Relaxed structures from a DFT study of Cd on Re's site at the I2 stacking fault on (0001) in Re (P63/mmc)

They can include metastable forms and reference structures, such as a clean host or a free molecule. Learned potentials proposed many of the starting structures, and made any amorphous part.

A guest at one site (CdRe143), relaxed in r2SCAN:
144
Lattice="8.2762 -4.7783 0 0 9.5565 0 -1.3794 -0.7964 26.7764" pbc="T T T"
Re 6.896 -3.982 2.202
Re 2.757 -1.594 2.204
Re 4.135 0.796 2.202
Re 6.894 0.795 2.205
Re -0.002 3.184 2.204
Re 2.757 3.183 2.202
Re 4.136 5.573 2.205
Re -0.001 7.963 2.202
Re 5.515 -1.594 2.252
Re 1.377 0.795 2.27
Re 5.516 3.185 2.254
Re 1.377 5.573 2.252
Re 6.902 -2.391 4.446
Re -0.007 -0.004 4.449
Re 2.768 -0.003 4.449
Re 5.517 0.01 4.447
Re 1.381 2.399 4.449
Re 4.136 2.388 4.449
Re 6.908 2.387 4.448
Re 2.767 4.773 4.447
Re 5.521 4.789 4.448
Re 1.38 7.173 4.446
Re 4.13 -2.39 4.451
Re -0.005 4.771 4.451
Re 5.516 -1.595 6.639
Re 1.377 0.795 6.617
Re 5.516 3.185 6.638
Re 1.376 5.574 6.639
Re 6.893 -3.982 6.718
Re 2.757 -1.596 6.717
Re 4.138 0.795 6.717
Re 6.894 0.796 6.684
Re -0.003 3.186 6.717
Re 2.758 3.186 6.717
Re 4.136 5.572 6.684
Re -0.002 7.961 6.718
Re 4.161 -2.392 8.901
Re 6.9 -2.389 8.918
Re -0.003 -0.001 8.859
Re 2.763 0 8.857
Re 5.534 -0.015 8.902
Re 1.381 2.393 8.857
Re 4.139 2.39 8.913
Re 6.878 2.384 8.901
Re 0.009 4.799 8.901
Re 2.754 4.8 8.902
Re 5.504 4.764 8.901
Re 1.381 7.17 8.918
Re 6.826 -3.982 11.131
Re 2.79 -1.654 11.133
Re 4.208 0.798 11.129
Re -0.037 3.243 11.133
Re 2.795 3.246 11.129
Re -0.036 7.902 11.131
Re 5.525 -1.598 11.186
Cd 1.38 0.797 11.176
Re 6.898 0.794 11.151
Re 5.505 3.179 11.187
Re 1.379 5.584 11.186
Re 4.136 5.577 11.151
Re 5.49 -3.173 13.392
Re 4.108 -0.777 13.358
Re 6.873 -0.78 13.394
Re 5.548 1.605 13.392
Re 1.381 3.946 13.358
Re 4.163 4.002 13.392
Re 6.929 4 13.357
Re -0.003 6.341 13.392
Re 2.761 6.342 13.394
Re 1.379 -0.849 13.466
Re -0.046 1.619 13.466
Re 2.807 1.621 13.471
Re 4.133 -2.385 15.611
Re 6.892 -2.389 15.627
Re -0.001 -0.001 15.628
Re 2.755 -0.002 15.638
Re 5.507 -0.001 15.62
Re 1.376 2.387 15.638
Re 4.139 2.389 15.619
Re 6.898 2.395 15.622
Re 0.001 4.772 15.611
Re 2.752 4.77 15.62
Re 5.523 4.777 15.622
Re 1.377 7.163 15.627
Re 5.516 -3.185 17.86
Re 1.38 -0.797 17.857
Re 4.146 -0.799 17.87
Re 6.901 -0.792 17.859
Re 0 1.594 17.857
Re 2.764 1.596 17.856
Re 5.519 1.594 17.861
Re 1.38 3.99 17.87
Re 4.14 3.983 17.861
Re 6.895 3.981 17.868
Re 0 6.369 17.86
Re 2.765 6.373 17.859
Re 4.135 -2.39 20.09
Re 6.893 -2.389 20.071
Re -0.002 -0.001 20.093
Re 2.757 0 20.067
Re 5.515 0 20.07
Re 1.378 2.388 20.067
Re 4.14 2.39 20.094
Re 6.897 2.388 20.069
Re -0.002 4.776 20.09
Re 2.758 4.776 20.07
Re 5.517 4.779 20.069
Re 1.378 7.164 20.071
Re 5.521 -3.185 22.315
Re 1.385 -0.797 22.318
Re 4.141 -0.791 22.313
Re 6.895 -0.797 22.318
Re 0.003 1.598 22.318
Re 2.759 1.593 22.319
Re 5.524 1.594 22.317
Re 1.385 3.981 22.313
Re 4.142 3.987 22.317
Re 6.897 3.982 22.315
Re 0.003 6.374 22.315
Re 2.757 6.37 22.318
Re 4.136 -2.391 24.513
Re 6.895 -2.391 24.549
Re -0.002 -0.001 24.51
Re 5.514 -0.001 24.546
Re 4.136 2.388 24.512
Re -0.003 4.777 24.513
Re 2.756 4.776 24.546
Re 1.377 7.167 24.549
Re 2.756 -0.001 24.552
Re 1.377 2.387 24.552
Re 6.895 2.387 24.551
Re 5.515 4.778 24.551
Re 2.766 -3.18 26.769
Re 5.515 -3.181 26.773
Re -1.371 -0.792 26.767
Re 1.377 -0.791 26.768
Re 4.142 -0.8 26.773
Re 0.003 1.588 26.768
Re 2.766 1.597 26.77
Re 5.515 1.597 26.771
Re -1.371 3.985 26.769
Re 1.378 3.987 26.773
Re 4.141 3.978 26.771
Re 0.003 6.366 26.773

A guest at one site (CdRe143), relaxed in r2SCAN:
144
Lattice="8.2762 -4.7783 0 0 9.5565 0 -1.3794 -0.7964 26.7764" pbc="T T T"
Re 4.141 -2.389 0.02
Re 0.002 0.001 0.038
Re 4.139 2.39 0.02
Re 0.002 4.781 0.02
Re 6.886 -3.979 2.222
Re 2.753 -1.593 2.217
Re 5.521 -1.592 2.222
Re 1.387 0.801 2.221
Re 4.136 0.789 2.222
Re 6.89 0.799 2.221
Re -0.003 3.181 2.217
Re 2.751 3.187 2.222
Re 5.519 3.186 2.218
Re 1.382 5.577 2.222
Re 4.137 5.567 2.221
Re -0.003 7.953 2.222
Re 4.133 -2.384 4.426
Re 0.001 0.001 4.359
Re 4.147 2.394 4.427
Re 0.002 4.771 4.426
Re 6.898 -2.387 4.483
Re 2.761 0.002 4.482
Re 5.519 0.002 4.455
Re 1.382 2.39 4.482
Re 6.899 2.39 4.482
Re 2.761 4.779 4.455
Re 5.52 4.78 4.482
Re 1.382 7.168 4.483
Re 6.889 -3.978 6.642
Re 1.387 0.801 6.641
Re 0 7.955 6.642
Re 2.767 -1.597 6.703
Re 5.51 -1.592 6.679
Re 4.143 0.801 6.679
Re 6.899 0.789 6.68
Re 0.001 3.194 6.703
Re 2.765 3.188 6.679
Re 5.508 3.18 6.701
Re 1.376 5.568 6.679
Re 4.133 5.58 6.68
Re 4.119 -2.375 8.924
Re 6.843 -2.366 8.894
Cd 0.003 0.001 8.942
Re 2.809 0.041 8.894
Re 5.522 0.001 8.907
Re 6.91 2.332 8.892
Re 1.44 2.412 8.894
Re 4.164 2.404 8.923
Re 0.003 4.754 8.924
Re 2.762 4.781 8.907
Re 5.474 4.818 8.892
Re 1.372 7.109 8.894
Re 2.736 -1.577 11.142
Re 0.002 3.158 11.142
Re 5.539 3.198 11.142
Re 6.856 -3.958 11.218
Re 5.503 -1.584 11.161
Re 1.423 0.822 11.219
Re 4.155 0.804 11.161
Re 6.896 0.779 11.159
Re 2.773 3.196 11.161
Re 1.38 5.558 11.161
Re 4.123 5.583 11.159
Re 0 7.917 11.218
Re 5.51 -3.182 13.387
Re 1.39 -0.802 13.407
Re 4.135 -0.798 13.372
Re 6.903 -0.799 13.362
Re 0.001 1.605 13.407
Re 2.767 1.598 13.379
Re 5.518 1.598 13.373
Re 1.376 3.981 13.372
Re 4.143 3.98 13.373
Re 6.887 3.976 13.392
Re -0.001 6.363 13.387
Re 2.759 6.378 13.362
Re 4.134 -2.392 15.641
Re 6.893 -2.387 15.632
Re -0.003 -0.002 15.636
Re 2.757 0.002 15.63
Re 5.516 -0.001 15.633
Re 1.38 2.386 15.63
Re 4.135 2.387 15.642
Re 6.896 2.39 15.63
Re -0.004 4.776 15.641
Re 2.757 4.778 15.633
Re 5.518 4.777 15.63
Re 1.379 7.164 15.632
Re 5.52 -3.186 17.838
Re 1.382 -0.796 17.839
Re 4.142 -0.796 17.84
Re 0.001 1.595 17.839
Re 5.516 1.592 17.838
Re 1.382 3.985 17.84
Re 4.137 3.981 17.838
Re 0.001 6.374 17.838
Re 6.899 -0.795 17.86
Re 2.758 1.592 17.863
Re 6.896 3.982 17.865
Re 2.761 6.372 17.86
Re 4.138 -2.389 20.082
Re 6.894 -2.394 20.083
Re 0.001 0.001 20.076
Re 2.755 -0.005 20.084
Re 5.511 0.001 20.084
Re 1.373 2.388 20.084
Re 4.141 2.391 20.081
Re 6.895 2.384 20.084
Re 0 4.778 20.082
Re 2.756 4.772 20.084
Re 5.512 4.779 20.084
Re 1.374 7.167 20.083
Re 5.519 -3.186 22.321
Re 1.38 -0.795 22.322
Re 4.14 -0.796 22.315
Re 6.899 -0.797 22.286
Re 0.002 1.592 22.322
Re 2.759 1.593 22.287
Re 5.518 1.594 22.321
Re 1.381 3.983 22.315
Re 4.139 3.982 22.321
Re 6.898 3.982 22.278
Re 0 6.372 22.321
Re 2.759 6.373 22.286
Re 4.131 -2.394 24.54
Re 6.893 -2.385 24.542
Re -0.008 -0.004 24.541
Re 2.755 0.002 24.539
Re 5.517 -0.005 24.54
Re 1.379 2.385 24.539
Re 4.128 2.383 24.544
Re 6.893 2.393 24.538
Re -0.008 4.774 24.54
Re 2.755 4.78 24.54
Re 5.518 4.773 24.538
Re 1.381 7.162 24.542
Re 5.52 -3.184 26.75
Re 1.382 -0.796 26.75
Re 0.002 1.595 26.75
Re 5.518 1.594 26.749
Re 4.14 3.982 26.749
Re 0.003 6.372 26.75
Re 4.141 -0.795 26.758
Re 1.382 3.984 26.758

A guest at one site (CdRe143), relaxed in r2SCAN:
144
Lattice="8.2762 -4.7783 0 0 9.5565 0 -1.3794 -0.7964 26.7764" pbc="T T T"
Re 5.522 -1.597 2.209
Re 1.376 0.795 2.156
Re 6.895 0.795 2.231
Re 5.508 3.18 2.209
Re 1.377 5.581 2.209
Re 4.136 5.573 2.231
Re 6.893 -3.984 2.252
Re 2.757 -1.594 2.252
Re 4.137 0.794 2.252
Re -0.002 3.185 2.252
Re 2.756 3.186 2.252
Re -0.004 7.962 2.252
Re 4.147 -2.392 4.445
Re -0.012 -0.007 4.405
Re 2.773 -0.006 4.406
Re 5.527 -0.004 4.447
Re 1.381 2.405 4.406
Re 6.89 2.386 4.446
Re 0.002 4.788 4.445
Re 2.76 4.788 4.447
Re 5.511 4.774 4.446
Re 6.893 -2.386 4.469
Re 4.146 2.394 4.467
Re 1.38 7.162 4.469
Re 6.85 -4.021 6.688
Re 2.812 -1.613 6.687
Re 5.546 -1.611 6.7
Cd 1.378 0.795 6.679
Re 4.18 0.757 6.687
Re 6.895 0.794 6.687
Re 0.009 3.241 6.687
Re 2.745 3.241 6.687
Re 5.485 3.167 6.701
Re 1.378 5.608 6.7
Re 4.136 5.574 6.687
Re -0.057 7.943 6.688
Re 4.146 -2.39 8.913
Re 6.904 -2.391 8.9
Re 5.526 -0.003 8.913
Re 4.137 2.389 8.902
Re 6.893 2.387 8.913
Re 0.003 4.786 8.913
Re 2.761 4.787 8.913
Re 5.514 4.776 8.913
Re 1.381 7.174 8.9
Re -0.015 -0.009 8.952
Re 2.776 -0.007 8.953
Re 1.382 2.407 8.953
Re 6.897 -3.984 11.144
Re 2.759 -1.591 11.143
Re 4.136 0.795 11.144
Re 0.002 3.184 11.143
Re 2.757 3.185 11.144
Re -0.002 7.965 11.144
Re 5.529 -1.599 11.158
Re 1.38 0.797 11.219
Re 6.897 0.797 11.163
Re 5.505 3.179 11.158
Re 1.379 5.588 11.158
Re 4.138 5.574 11.163
Re 5.517 -3.186 13.386
Re 1.379 -0.8 13.384
Re 4.139 -0.797 13.375
Re 6.898 -0.795 13.383
Re -0.004 1.594 13.384
Re 2.763 1.595 13.386
Re 5.518 1.592 13.385
Re 1.38 3.983 13.375
Re 4.138 3.983 13.385
Re 6.896 3.981 13.374
Re -0.001 6.37 13.386
Re 2.76 6.371 13.383
Re 4.136 -2.39 15.634
Re 6.892 -2.389 15.63
Re -0.002 -0.001 15.632
Re 2.757 -0.001 15.622
Re 5.515 -0.002 15.626
Re 1.378 2.388 15.622
Re 4.139 2.389 15.639
Re 6.894 2.389 15.625
Re -0.002 4.777 15.634
Re 2.755 4.777 15.626
Re 5.516 4.776 15.625
Re 1.377 7.163 15.63
Re 5.52 -3.185 17.843
Re 1.382 -0.796 17.845
Re 4.14 -0.793 17.846
Re 6.898 -0.796 17.846
Re 0.002 1.595 17.845
Re 2.759 1.593 17.847
Re 5.521 1.593 17.845
Re 1.383 3.982 17.846
Re 4.14 3.985 17.845
Re 6.897 3.982 17.848
Re 0.001 6.373 17.843
Re 2.76 6.372 17.846
Re 4.138 -2.391 20.069
Re 6.896 -2.391 20.089
Re -0.001 0 20.064
Re 2.757 -0.001 20.089
Re 5.515 -0.002 20.084
Re 1.378 2.388 20.089
Re 4.137 2.389 20.069
Re 6.895 2.388 20.09
Re -0.002 4.779 20.069
Re 2.756 4.777 20.084
Re 5.516 4.777 20.09
Re 1.378 7.168 20.089
Re 5.517 -3.182 22.31
Re 1.38 -0.793 22.303
Re 4.142 -0.797 22.306
Re 6.903 -0.793 22.304
Re 0.003 1.591 22.303
Re 2.765 1.596 22.306
Re 5.517 1.596 22.306
Re 1.38 3.986 22.306
Re 4.14 3.98 22.306
Re 6.903 3.985 22.302
Re 0.003 6.369 22.31
Re 2.764 6.374 22.304
Re 6.894 -2.391 24.531
Re 2.756 0 24.53
Re 5.515 -0.002 24.535
Re 1.378 2.387 24.53
Re 6.894 2.387 24.53
Re 2.755 4.777 24.535
Re 5.514 4.776 24.53
Re 1.377 7.166 24.531
Re 4.135 -2.391 24.562
Re -0.003 -0.002 24.578
Re 4.136 2.388 24.562
Re -0.003 4.776 24.562
Re 5.522 -3.185 26.759
Re 1.389 -0.798 26.764
Re 4.141 -0.79 26.764
Re 6.895 -0.798 26.767
Re 0.004 1.601 26.764
Re 2.76 1.593 26.762
Re 5.525 1.593 26.764
Re 1.386 3.981 26.764
Re 4.142 3.988 26.764
Re 6.894 3.98 26.766
Re 0.003 6.374 26.759
Re 2.756 6.371 26.767

A guest at one site (CdRe143), relaxed in r2SCAN:
144
Lattice="8.2762 -4.7783 0 0 9.5565 0 -1.3794 -0.7964 26.7764" pbc="T T T"
Re 6.897 -2.386 0.008
Re 4.144 2.393 0.005
Re 1.382 7.166 0.008
Re 6.851 -4.025 2.228
Re 2.812 -1.609 2.229
Re 5.545 -1.611 2.225
Cd 1.377 0.795 2.221
Re 4.178 0.754 2.229
Re 6.896 0.793 2.228
Re 0.013 3.24 2.229
Re 2.742 3.242 2.229
Re 5.485 3.167 2.225
Re 1.377 5.607 2.225
Re 4.135 5.575 2.228
Re -0.06 7.946 2.228
Re 6.898 -2.388 4.443
Re 4.143 2.392 4.445
Re 1.381 7.168 4.443
Re 4.148 -2.39 4.462
Re -0.01 -0.006 4.499
Re 2.772 -0.004 4.499
Re 5.526 -0.005 4.462
Re 1.382 2.403 4.499
Re 6.891 2.387 4.461
Re 0.004 4.787 4.462
Re 2.759 4.788 4.462
Re 5.513 4.775 4.461
Re 6.894 -3.986 6.668
Re 2.759 -1.594 6.668
Re 5.525 -1.598 6.702
Re 4.137 0.793 6.669
Re 6.896 0.796 6.691
Re -0.001 3.187 6.668
Re 2.755 3.187 6.669
Re 5.507 3.179 6.701
Re 1.379 5.583 6.702
Re 4.137 5.575 6.691
Re -0.005 7.964 6.668
Re 1.378 0.796 6.765
Re 4.138 -2.389 8.913
Re 6.901 -2.388 8.915
Re -0.004 -0.002 8.914
Re 2.767 -0.002 8.915
Re 5.52 0.004 8.912
Re 1.382 2.397 8.915
Re 4.14 2.39 8.915
Re 6.902 2.389 8.912
Re 0 4.779 8.913
Re 2.763 4.778 8.912
Re 5.52 4.782 8.912
Re 1.382 7.171 8.915
Re 5.516 -1.591 11.145
Re 1.379 0.796 11.13
Re 5.519 3.186 11.146
Re 1.38 5.572 11.145
Re 6.894 -3.983 11.167
Re 2.759 -1.593 11.168
Re 4.14 0.798 11.166
Re 6.897 0.795 11.16
Re 0 3.186 11.168
Re 2.761 3.187 11.166
Re 4.137 5.575 11.16
Re -0.002 7.962 11.167
Re 5.517 -3.183 13.375
Re 1.379 -0.794 13.377
Re 4.14 -0.795 13.38
Re 6.896 -0.799 13.378
Re 0.002 1.591 13.377
Re 2.759 1.593 13.378
Re 5.52 1.595 13.377
Re 1.381 3.983 13.38
Re 4.141 3.983 13.377
Re 6.895 3.981 13.381
Re 0.002 6.369 13.375
Re 2.756 6.371 13.378
Re 4.137 -2.392 15.624
Re 6.897 -2.391 15.631
Re -0.002 -0.001 15.62
Re 2.757 -0.002 15.633
Re 5.515 0 15.628
Re 1.377 2.389 15.633
Re 4.135 2.387 15.623
Re 6.895 2.388 15.633
Re -0.003 4.779 15.624
Re 2.758 4.776 15.628
Re 5.515 4.778 15.633
Re 1.378 7.168 15.631
Re 5.518 -3.183 17.846
Re 1.38 -0.793 17.84
Re 4.141 -0.797 17.842
Re 6.9 -0.795 17.84
Re 0.003 1.591 17.84
Re 2.762 1.594 17.843
Re 5.518 1.594 17.843
Re 1.38 3.985 17.842
Re 4.139 3.981 17.843
Re 6.899 3.983 17.838
Re 0.002 6.37 17.846
Re 2.762 6.373 17.84
Re 4.135 -2.391 20.091
Re 6.895 -2.391 20.074
Re -0.002 -0.001 20.11
Re 2.758 -0.001 20.073
Re 5.516 -0.002 20.078
Re 1.378 2.389 20.073
Re 4.136 2.388 20.092
Re 6.894 2.388 20.074
Re -0.003 4.776 20.091
Re 2.756 4.778 20.078
Re 5.515 4.777 20.074
Re 1.377 7.166 20.074
Re 5.52 -3.184 22.297
Re 1.386 -0.797 22.303
Re 4.14 -0.792 22.303
Re 6.897 -0.798 22.305
Re 0.003 1.598 22.303
Re 2.761 1.594 22.3
Re 5.523 1.593 22.303
Re 1.384 3.981 22.303
Re 4.141 3.987 22.303
Re 6.895 3.981 22.306
Re 0.003 6.372 22.297
Re 2.757 6.371 22.305
Re 4.142 -2.395 24.534
Re -0.002 -0.001 24.479
Re 5.515 -0.002 24.54
Re 4.128 2.383 24.534
Re -0.003 4.785 24.534
Re 2.755 4.777 24.54
Re 6.894 -2.391 24.562
Re 2.756 -0.003 24.563
Re 1.375 2.388 24.563
Re 6.892 2.387 24.562
Re 5.514 4.775 24.562
Re 1.376 7.166 24.562
Re 1.397 -0.803 26.724
Re 0.003 1.611 26.724
Re 6.883 3.974 26.722
Re 2.767 -3.188 26.76
Re 4.148 -0.8 26.761
Re 5.513 1.589 26.762
Re -1.378 3.991 26.76
Re 1.381 3.993 26.761
Re 4.132 3.98 26.762

A guest at one site (CdRe143), relaxed in r2SCAN:
144
Lattice="8.2762 -4.7783 0 0 9.5565 0 -1.3794 -0.7964 26.7764" pbc="T T T"
Re 4.113 -2.371 -0.002
Cd 0.003 0.002 0.002
Re 4.172 2.408 -0.002
Re 0.004 4.747 -0.002
Re 2.758 -1.595 2.212
Re 5.51 -1.59 2.237
Re 4.145 0.798 2.234
Re 6.896 0.787 2.235
Re -0.002 3.186 2.212
Re 2.764 3.191 2.234
Re 5.512 3.183 2.215
Re 1.378 5.566 2.237
Re 4.129 5.578 2.235
Re 6.88 -3.975 2.275
Re 1.394 0.805 2.277
Re -0.002 7.946 2.275
Re 6.899 -2.387 4.437
Re 2.762 0.003 4.437
Re 1.384 2.39 4.437
Re 6.9 2.39 4.437
Re 5.519 4.781 4.437
Re 1.382 7.169 4.437
Re 4.134 -2.384 4.46
Re 0 0 4.514
Re 5.52 0.001 4.458
Re 4.148 2.395 4.46
Re 0.002 4.772 4.46
Re 2.761 4.78 4.458
Re 6.892 -3.981 6.695
Re 2.758 -1.594 6.702
Re 5.518 -1.593 6.694
Re 1.382 0.798 6.692
Re 4.136 0.793 6.695
Re 6.894 0.798 6.695
Re -0.002 3.186 6.702
Re 2.755 3.185 6.695
Re 5.515 3.184 6.699
Re 1.38 5.575 6.694
Re 4.138 5.571 6.695
Re -0.001 7.959 6.695
Re 4.141 -2.388 8.902
Re 6.899 -2.386 8.912
Re 0.002 0.001 8.886
Re 2.762 0.001 8.912
Re 5.52 0.001 8.91
Re 1.382 2.391 8.912
Re 4.14 2.39 8.9
Re 6.898 2.391 8.913
Re 0.003 4.78 8.902
Re 2.761 4.78 8.91
Re 5.519 4.778 8.913
Re 1.383 7.168 8.912
Re 6.898 -3.982 11.161
Re 2.76 -1.592 11.156
Re 5.517 -1.595 11.161
Re 1.38 0.797 11.163
Re 4.139 0.795 11.16
Re 6.896 0.797 11.161
Re 0.001 3.186 11.156
Re 2.758 3.186 11.16
Re 5.514 3.183 11.157
Re 1.377 5.575 11.161
Re 4.138 5.574 11.161
Re 0 7.964 11.161
Re 5.519 -3.189 13.384
Re 1.379 -0.796 13.384
Re 4.138 -0.797 13.38
Re 6.897 -0.798 13.369
Re 0 1.593 13.384
Re 2.759 1.593 13.371
Re 5.518 1.593 13.384
Re 1.379 3.982 13.38
Re 4.139 3.982 13.384
Re 6.895 3.981 13.363
Re -0.002 6.374 13.384
Re 2.757 6.372 13.369
Re 4.134 -2.392 15.624
Re 6.893 -2.388 15.626
Re -0.005 -0.003 15.622
Re 2.755 0 15.625
Re 5.516 -0.003 15.624
Re 1.378 2.386 15.625
Re 4.131 2.385 15.626
Re 6.894 2.391 15.623
Re -0.005 4.776 15.624
Re 2.756 4.778 15.624
Re 5.517 4.775 15.623
Re 1.379 7.164 15.626
Re 5.52 -3.184 17.834
Re 1.381 -0.796 17.833
Re 4.139 -0.796 17.841
Re 0.001 1.594 17.833
Re 5.517 1.593 17.834
Re 1.38 3.983 17.841
Re 4.139 3.982 17.834
Re 0.002 6.372 17.834
Re 6.898 -0.795 17.861
Re 2.759 1.593 17.861
Re 6.898 3.982 17.882
Re 2.76 6.371 17.861
Re 4.139 -2.389 20.076
Re 6.893 -2.393 20.071
Re 0.004 0.002 20.078
Re 2.755 -0.006 20.075
Re 5.511 0.001 20.075
Re 1.372 2.389 20.075
Re 4.138 2.389 20.074
Re 6.894 2.381 20.076
Re 0 4.779 20.076
Re 2.757 4.772 20.075
Re 5.509 4.78 20.076
Re 1.374 7.167 20.071
Re 6.898 3.983 22.231
Re 5.519 -3.184 22.332
Re 1.383 -0.792 22.332
Re 4.14 -0.796 22.309
Re 6.898 -0.805 22.293
Re 0.005 1.593 22.332
Re 2.769 1.599 22.293
Re 5.522 1.592 22.332
Re 1.381 3.983 22.309
Re 4.14 3.986 22.332
Re 0.002 6.372 22.332
Re 2.752 6.376 22.293
Re 4.128 -2.389 24.532
Re 0.01 0.006 24.498
Re 2.763 0.003 24.535
Re 5.517 -0.01 24.534
Re 1.384 2.392 24.535
Re 6.893 2.375 24.499
Re -0.004 4.77 24.532
Re 2.75 4.783 24.534
Re 5.503 4.782 24.499
Re 6.894 -2.388 24.555
Re 4.13 2.384 24.551
Re 1.379 7.165 24.555
Re 5.466 -3.168 26.766
Re 1.425 -0.752 26.767
Re 4.143 -0.796 26.768
Re 5.536 1.538 26.766
Re 0.061 1.61 26.767
Re 1.382 3.986 26.768
Re 4.1 4.026 26.766
Re -0.011 6.318 26.766
